Relaxed structures from a DFT study of these cases:
- MoOCl4 adsorbed on amorphous SiO2 with 4.1 Si-CH3 per nm²
- the reaction MoOCl4 → MoOCl4* (with its Mo=O added across a bond of the surface's Si, which opens) on amorphous SiO2 with 4.1 Si-CH3 per nm²
- the reaction MoOCl4 → MoOCl3* + Cl* (opening one of the surface's Si-O bonds) on amorphous SiO2 with 4.1 Si-CH3 per nm²

They can include metastable forms and reference structures, such as a clean host or a free molecule. Learned potentials proposed many of the starting structures, and made any amorphous part.

A slab (C6Cl4H24MoO55Si29), relaxed in r2SCAN+rVV10 with the first 34 atoms held:
119
Lattice="12.0481 0 0 -0.1842 12.0409 0 0 0 30" pbc="T T F"
H 6.495 8.504 6
H 1.397 2.37 6.221
H 5.891 4.253 6.189
H 11.44 11.547 6.236
O 0.269 11.59 6.618
O 0.771 2.226 6.933
O 8.161 3.645 7.092
H 10.634 4.226 7.212
Si 6.606 3.958 7.436
Si 6.571 8.685 7.449
Si 0.771 0.764 7.654
O 7.192 10.182 7.744
H 2.94 4.14 7.884
Si 9.444 3.98 8.027
O 5.941 2.668 8.148
O 7.549 7.546 8.092
O 5.076 8.57 8.086
O 2.237 0.405 8.21
O 6.488 5.182 8.481
O 9.145 0.083 8.704
O 11.695 0.874 8.784
O 9.067 5.368 8.81
O 3.884 10.753 8.875
O 9.703 2.679 8.951
Si 7.654 6.183 8.968
Si 7.948 10.878 9
Si 3.326 0.06 9.346
Si 10.2 1.178 9.301
Si 4.285 9.267 9.312
O 8.806 9.659 9.647
O 2.968 8.441 9.835
O 6.863 11.426 10.101
O 5.329 9.28 10.562
O 2.308 11.819 10.685
Si 2.994 4.299 9.311
O 2.957 5.89 9.485
O 4.459 1.17 9.65
Si 5.338 2.524 9.655
O 1.753 3.539 10.024
O 4.352 3.753 9.987
O 7.301 6.414 10.535
Si 2.86 7.022 10.598
O 6.5 2.633 10.775
O 10.369 1.199 10.916
Si 9.173 9.473 11.237
O 1.487 6.695 11.416
Si 1.29 3.233 11.538
O 11.731 3.428 11.514
O 4.151 7.075 11.575
O 8.973 3.254 11.706
O 9.01 7.942 11.656
O 10.625 9.954 11.746
Si 7.087 11.511 11.71
Si 10.427 2.521 11.88
Si 4.98 8.436 11.94
O 7.933 0.895 12.046
Si 7.567 2.465 11.976
Si 7.676 7.08 11.959
Si 1.913 0.219 12.1
O 1.824 1.827 12.088
O 8.104 10.329 12.077
O 0.21 11.815 12.279
O 2.119 4.257 12.526
O 6.421 7.979 12.512
O 5.844 11.334 12.726
O 3.996 9.238 12.947
Si 11.096 10.942 12.942
Si 1.157 6.913 12.981
O 8.06 6.069 13.136
O 1.099 8.513 13.107
O 2.676 11.591 13.217
O 10.668 2.184 13.43
O 7.018 2.848 13.449
Cl 5.05 5.097 13.445
O 9.877 11.781 13.571
O 11.891 6.294 13.7
O 2.381 6.314 13.924
Si 3.362 10.332 13.981
Cl 3.791 2.4 14.246
Mo 2.981 4.559 14.171
H 8.813 3.797 14.288
O 11.719 10.286 14.282
Si 5.98 11.319 14.388
Si 10.155 1.078 14.503
H 10.381 4.457 14.535
H 7.284 9.277 14.535
Si 0.806 9.2 14.553
Si 8.58 6.121 14.697
H 8.318 10.66 14.835
O 6.23 0.791 14.913
Si 7.189 2.08 14.9
C 9.363 4.473 14.927
O 9.781 7.237 14.918
O 4.554 10.791 14.938
O 2.241 9.756 15.009
C 7.328 10.251 15.02
O 8.694 1.477 15.053
Cl 1.05 3.653 15.111
Si 11.332 6.819 15.192
H 0.282 0.734 15.605
H 6.774 7.541 15.575
O 0.203 8.122 15.572
H 6.361 5.844 15.754
C 7.18 6.56 15.821
C 11.299 0.892 15.925
H 9.38 4.081 15.94
H 7.193 10.115 16.096
H 5.667 3.419 16.249
Cl 3.548 5.103 16.344
C 6.7 3.084 16.353
H 10.997 0.032 16.527
H 11.275 1.778 16.561
H 7.322 3.947 16.564
C 11.561 5.831 16.733
H 11.171 4.822 16.758
H 7.519 6.594 16.86
H 0.574 5.8 16.982
H 6.737 2.419 17.219
H 11.064 6.419 17.513

A slab (C6H24O54Si29), relaxed in r2SCAN+rVV10 with the first 34 atoms held:
113
Lattice="12.0481 0 0 -0.1842 12.0409 0 0 0 30" pbc="T T F"
H 6.495 8.504 6
H 1.397 2.37 6.221
H 5.891 4.253 6.189
H 11.44 11.547 6.235
O 0.269 11.591 6.618
O 0.771 2.226 6.933
O 8.161 3.645 7.092
H 10.633 4.226 7.212
Si 6.606 3.958 7.436
Si 6.571 8.685 7.449
Si 0.771 0.764 7.654
O 7.192 10.182 7.744
H 2.94 4.14 7.884
Si 9.444 3.98 8.027
O 5.941 2.668 8.148
O 7.549 7.546 8.092
O 5.076 8.57 8.086
O 2.237 0.405 8.21
O 6.488 5.182 8.481
O 9.145 0.083 8.704
O 11.695 0.874 8.784
O 9.067 5.368 8.81
O 3.884 10.753 8.875
O 9.703 2.679 8.951
Si 7.654 6.183 8.968
Si 7.948 10.878 9.001
Si 3.326 0.06 9.346
Si 10.2 1.178 9.301
Si 4.285 9.267 9.312
O 8.806 9.659 9.647
O 2.968 8.441 9.835
O 6.863 11.426 10.101
O 5.329 9.28 10.562
O 2.308 11.819 10.685
Si 2.997 4.306 9.335
O 2.989 5.9 9.48
O 4.468 1.165 9.658
Si 5.355 2.518 9.666
O 4.366 3.745 9.985
O 1.779 3.631 10.172
O 7.33 6.455 10.527
Si 2.849 7.031 10.595
O 6.513 2.622 10.813
O 10.332 1.085 10.901
Si 9.223 9.486 11.204
O 1.421 6.818 11.338
O 10.702 10.049 11.44
O 11.709 3.27 11.58
O 4.147 7.029 11.583
Si 1.28 3.34 11.688
O 9.044 7.975 11.715
Si 7.104 11.455 11.711
O 9.016 3.141 11.818
Si 10.439 2.333 11.931
Si 4.982 8.398 11.916
Si 7.571 2.407 12.024
Si 7.706 7.088 11.962
Si 2.026 0.321 12.131
O 7.922 0.839 12.067
O 8.203 10.356 12.094
O 1.976 1.956 12.215
O 0.337 11.862 12.354
O 6.424 7.958 12.513
O 1.65 4.597 12.683
Si 11.458 10.614 12.749
O 5.882 11.219 12.742
Si 1.167 6.159 12.806
O 3.97 9.249 12.849
O 8.068 5.99 13.068
O 0.339 9.366 13.192
O 2.792 11.663 13.248
O 10.734 1.773 13.405
O 11.715 6.211 13.438
O 7.053 2.725 13.535
O 1.949 7.203 13.799
Si 3.383 10.307 13.932
O 10.416 11.197 13.866
H 10.396 4.322 14.16
H 8.923 3.447 14.282
Si 1.163 8.553 14.324
Si 5.995 11.189 14.403
Si 10.32 0.656 14.504
Si 8.568 5.84 14.622
C 9.48 4.241 14.746
H 7.112 9.074 14.688
H 8.317 10.35 14.726
O 8.759 0.969 14.85
O 6.21 0.671 14.926
Si 7.348 1.808 14.891
O 2.269 9.582 14.866
O 4.566 10.658 14.945
Si 11.32 6.654 14.999
O 9.726 6.956 15.003
C 7.312 10.085 15.043
H 6.281 5.45 15.42
O 0.056 8.047 15.384
H 6.752 7.138 15.612
C 7.101 6.108 15.712
H 0.356 0.712 15.785
H 9.748 3.955 15.761
H -0.044 4.398 15.828
C 11.343 0.83 16.02
H 7.27 10.08 16.135
C 11.955 5.412 16.221
H 11.203 1.809 16.482
C 7.124 2.75 16.454
H 6.119 3.177 16.477
H 0.915 5.713 16.51
H 7.838 3.543 16.649
H 11.079 0.067 16.754
H 7.329 5.935 16.765
H 11.347 5.399 17.129
H 7.186 2.024 17.27

A slab (C6H24O54Si29), relaxed in r2SCAN+rVV10 with the first 34 atoms held:
113
Lattice="12.0481 0 0 -0.1842 12.0409 0 0 0 30" pbc="T T F"
H 6.495 8.504 6
H 1.397 2.37 6.221
H 5.891 4.253 6.189
H 11.44 11.547 6.235
O 0.269 11.591 6.618
O 0.771 2.226 6.933
O 8.161 3.645 7.092
H 10.633 4.226 7.212
Si 6.606 3.958 7.436
Si 6.571 8.685 7.449
Si 0.771 0.764 7.654
O 7.192 10.182 7.744
H 2.94 4.14 7.884
Si 9.444 3.98 8.027
O 5.941 2.668 8.148
O 7.549 7.546 8.092
O 5.076 8.57 8.086
O 2.237 0.405 8.21
O 6.488 5.182 8.481
O 9.145 0.083 8.704
O 11.695 0.874 8.784
O 9.067 5.368 8.81
O 3.884 10.753 8.875
O 9.703 2.679 8.951
Si 7.654 6.183 8.968
Si 7.948 10.878 9.001
Si 3.326 0.06 9.346
Si 10.2 1.178 9.301
Si 4.285 9.267 9.312
O 8.806 9.659 9.647
O 2.968 8.441 9.835
O 6.863 11.426 10.101
O 5.329 9.28 10.562
O 2.308 11.819 10.685
Si 2.996 4.306 9.335
O 2.989 5.9 9.481
O 4.468 1.165 9.659
Si 5.355 2.518 9.666
O 4.366 3.745 9.985
O 1.779 3.63 10.171
O 7.331 6.456 10.527
Si 2.85 7.031 10.596
O 6.513 2.623 10.812
O 10.333 1.087 10.901
Si 9.224 9.487 11.204
O 1.421 6.818 11.34
O 10.703 10.051 11.44
O 11.709 3.271 11.583
O 4.147 7.029 11.584
Si 1.281 3.34 11.688
O 9.045 7.976 11.716
Si 7.104 11.455 11.711
O 9.016 3.142 11.819
Si 10.439 2.335 11.932
Si 4.982 8.398 11.916
Si 7.57 2.408 12.024
Si 7.706 7.089 11.963
Si 2.028 0.321 12.132
O 7.921 0.84 12.066
O 8.205 10.357 12.093
O 1.976 1.956 12.215
O 0.34 11.861 12.358
O 6.425 7.961 12.513
O 1.655 4.596 12.683
O 5.883 11.217 12.741
Si 1.17 6.158 12.808
O 3.969 9.249 12.847
Si 11.458 10.614 12.751
O 8.066 5.992 13.07
O 0.334 9.364 13.194
O 2.796 11.665 13.247
O 10.733 1.775 13.407
O 11.72 6.204 13.445
O 7.049 2.726 13.534
O 1.952 7.205 13.799
Si 3.384 10.307 13.931
O 10.415 11.199 13.866
H 10.397 4.313 14.186
H 8.912 3.454 14.289
Si 1.163 8.554 14.325
Si 5.996 11.188 14.403
Si 10.316 0.658 14.505
Si 8.568 5.847 14.625
H 7.102 9.072 14.725
H 8.315 10.34 14.673
O 8.755 0.973 14.848
C 9.471 4.244 14.758
O 6.206 0.67 14.922
Si 7.342 1.809 14.889
O 2.269 9.584 14.865
O 4.569 10.654 14.945
Si 11.322 6.653 15.003
O 9.729 6.961 15
C 7.322 10.094 15.039
H 6.278 5.47 15.415
O 0.06 8.045 15.387
H 6.763 7.148 15.635
C 7.104 6.115 15.719
H 0.351 0.752 15.789
H 9.719 3.962 15.779
H -0.061 4.396 15.854
C 11.335 0.829 16.024
H 7.324 10.125 16.131
C 11.948 5.415 16.233
H 11.161 1.791 16.509
C 7.107 2.745 16.454
H 6.088 3.135 16.481
H 0.911 5.71 16.519
H 7.792 3.563 16.642
H 11.095 0.039 16.738
H 7.327 5.925 16.77
H 11.342 5.42 17.142
H 7.197 2.023 17.27

A slab (C6Cl4H24MoO55Si29), relaxed in r2SCAN+rVV10 with the first 34 atoms held:
119
Lattice="12.0481 0 0 -0.1842 12.0409 0 0 0 30" pbc="T T F"
H 6.495 8.504 6
H 1.397 2.37 6.221
H 5.891 4.253 6.189
H 11.44 11.547 6.236
O 0.269 11.59 6.618
O 0.771 2.226 6.933
O 8.161 3.645 7.092
H 10.634 4.226 7.212
Si 6.606 3.958 7.436
Si 6.571 8.685 7.449
Si 0.771 0.764 7.654
O 7.192 10.182 7.744
H 2.94 4.14 7.884
Si 9.444 3.98 8.027
O 5.941 2.668 8.148
O 7.549 7.546 8.092
O 5.076 8.57 8.086
O 2.237 0.405 8.21
O 6.488 5.182 8.481
O 9.145 0.083 8.704
O 11.695 0.874 8.784
O 9.067 5.368 8.81
O 3.884 10.753 8.875
O 9.703 2.679 8.951
Si 7.654 6.183 8.968
Si 7.948 10.878 9
Si 3.326 0.06 9.346
Si 10.2 1.178 9.301
Si 4.285 9.267 9.312
O 8.806 9.659 9.647
O 2.968 8.441 9.835
O 6.863 11.426 10.101
O 5.329 9.28 10.562
O 2.308 11.819 10.685
Si 2.993 4.305 9.338
O 2.953 5.897 9.504
O 4.466 1.169 9.661
Si 5.356 2.522 9.669
O 4.369 3.753 9.984
O 1.781 3.608 10.165
O 7.318 6.459 10.521
Si 2.828 7.039 10.612
O 6.512 2.623 10.821
O 10.347 1.094 10.902
Si 9.226 9.482 11.202
O 1.405 6.84 11.376
O 10.707 10.044 11.433
O 11.717 3.284 11.593
O 4.136 7.032 11.59
Si 1.287 3.345 11.688
O 9.041 7.97 11.709
Si 7.113 11.454 11.708
O 9.028 3.146 11.818
Si 10.452 2.339 11.938
Si 4.977 8.399 11.915
O 7.944 0.836 12.048
Si 7.588 2.402 12.02
Si 7.697 7.089 11.954
Si 2.034 0.326 12.131
O 8.207 10.351 12.093
O 1.979 1.96 12.22
O 0.348 11.86 12.356
O 6.42 7.962 12.511
O 1.68 4.61 12.665
Si 11.469 10.608 12.739
O 5.892 11.23 12.742
Si 1.178 6.161 12.846
O 3.968 9.259 12.842
O 8.047 5.978 13.05
O 0.356 9.361 13.171
O 2.813 11.682 13.246
O 10.744 1.779 13.413
O 7.088 2.702 13.538
O 11.755 6.153 13.549
O 1.965 7.22 13.819
Si 3.393 10.319 13.928
O 10.429 11.191 13.856
H 8.865 3.54 14.283
Si 1.173 8.571 14.326
Cl 4.251 3.264 14.377
H 10.396 4.318 14.38
Si 6.016 11.18 14.401
Si 10.341 0.648 14.502
Si 8.54 5.91 14.613
H 7.169 9.078 14.617
H 8.343 10.372 14.741
O 8.779 0.951 14.844
C 9.406 4.292 14.834
O 6.238 0.657 14.94
Si 7.378 1.796 14.901
O 9.69 7.057 14.911
O 2.271 9.612 14.865
O 4.586 10.649 14.94
Si 11.273 6.715 15.048
C 7.338 10.074 15.024
O 1.318 3.203 15.217
H 6.232 5.592 15.399
O 0.054 8.094 15.384
H 6.733 7.267 15.554
C 7.067 6.236 15.683
H 0.352 0.575 15.83
H 9.506 3.989 15.874
C 11.348 0.792 16.032
Mo 2.736 3.204 16.07
H 7.272 10.018 16.113
H 7.054 3.814 16.332
H 11.595 4.555 16.308
Cl 3.296 1.039 16.435
H 11.282 1.793 16.463
C 7.194 2.747 16.471
Cl 3.35 5.383 16.473
C 11.676 5.622 16.483
H 7.278 6.09 16.744
H 11.003 0.074 16.78
H 0.642 5.844 16.816
H 6.318 2.353 16.992
H 8.058 2.597 17.121
H 11.008 5.883 17.309
Cl 1.921 3.236 18.231
